Relaxed structures: P21/m TaSe3(10-1) on Pnma PtSi(100)

1 cell of TaSe3(10-1) on 2 of PtSi(100), with [010] along [010]; the film is strained by +2.6% and −2.8% in the plane and +0.1% along its normal. The learned potential PET-MAD placed the film on the substrate, for up to three pairs of terminations. DFT then relaxed up to 6 Å on each side of the interface, with the rest of the substrate held and the rest of the film rigid, and the same atoms of each slab alone.

The strained slab of P21/m TaSe3(10-1) alone (24 Se and 8 Ta atoms), relaxed in r2SCAN+rVV10:
32
Lattice="3.6061 0 0 0 11.8633 0 0 0 28.8" pbc="T T F"
Se 2.7 1.904 6.915
Se 2.7 11.153 7.292
Se 2.7 8.681 8.004
Ta 0.897 0.848 8.486
Se 0.896 3.504 8.976
Se 2.699 6.066 9.042
Ta 0.897 7.858 9.772
Se 0.898 10.568 10.186
Se 2.7 1.298 10.43
Ta 2.699 4.015 10.887
Se 0.896 5.813 11.627
Se 2.7 8.376 11.671
Ta 2.701 11.014 12.113
Se 0.894 3.168 12.632
Se 0.898 0.672 13.328
Se 0.899 10.05 13.767
Se 2.701 7.178 15.037
Se 2.702 4.698 15.479
Se 2.697 2.196 16.174
Ta 0.898 6.222 16.694
Se 0.895 8.855 17.161
Se 2.7 11.42 17.172
Ta 0.897 1.358 17.917
Se 0.896 4.071 18.354
Se 2.699 6.675 18.626
Ta 2.698 9.38 19.053
Se 2.695 1.882 19.816
Se 0.895 11.181 19.783
Ta 2.701 4.526 20.288
Se 0.894 8.555 20.814
Se 0.899 6.072 21.501
Se 0.897 3.517 21.919
